Relaxed crystal structures

YCr(BO3)2 (R-3), relaxed in r2SCAN+U:
{"group": "R-3", "cell": {"a": 4.768, "c": 15.529}, "sites": [["Y", "3a", 0, 0, 0], ["Cr", "3b", 0, 0, 0.5], ["B", "6c", 0, 0, 0.2396], ["O", "18f", 0.03, 0.3022, 0.2428]]}

CaLaCrVO6 (Pc), relaxed in r2SCAN+U:
{"group": "Pc", "cell": {"a": 5.395, "b": 5.42, "c": 9.405, "beta": 124.64}, "sites": [["Ca", "2a", 0, 0.2127, 0], ["La", "2a", 0.4889, 0.2733, 0.4976], ["Cr", "2a", 0.7423, 0.2515, 0.2482], ["V", "2a", 0.2444, 0.2508, 0.7501], ["O", "2a", 0.0008, 0.4578, 0.7841], ["O", "2a", 0.0584, 0.0314, 0.2838], ["O", "2a", 0.4154, 0.4656, 0.2091], ["O", "2a", 0.4851, 0.0351, 0.72], ["O", "2a", 0.5637, 0.2613, 0.9982], ["O", "2a", 0.9312, 0.2325, 0.5005]]}

CaLaCrTiO6 (P21), relaxed in r2SCAN+U:
{"group": "P2_1", "cell": {"a": 5.49, "b": 5.451, "c": 7.705, "beta": 90.09}, "sites": [["Ca", "2a", 0.7892, 0.993, 0.2598], ["La", "2a", 0.7238, 0.0058, 0.7348], ["Ti", "2a", 0.2504, 0.0015, -0.0013], ["Cr", "2a", 0.2505, 0.0012, 0.5004], ["O", "2a", 0.2339, 0.063, 0.246], ["O", "2a", 0.2612, 0.9267, 0.7541], ["O", "2a", 0.0347, 0.7146, 0.035], ["O", "2a", 0.4604, 0.2887, 0.9609], ["O", "2a", 0.0304, 0.7207, 0.4679], ["O", "2a", 0.4635, 0.2884, 0.5386]]}
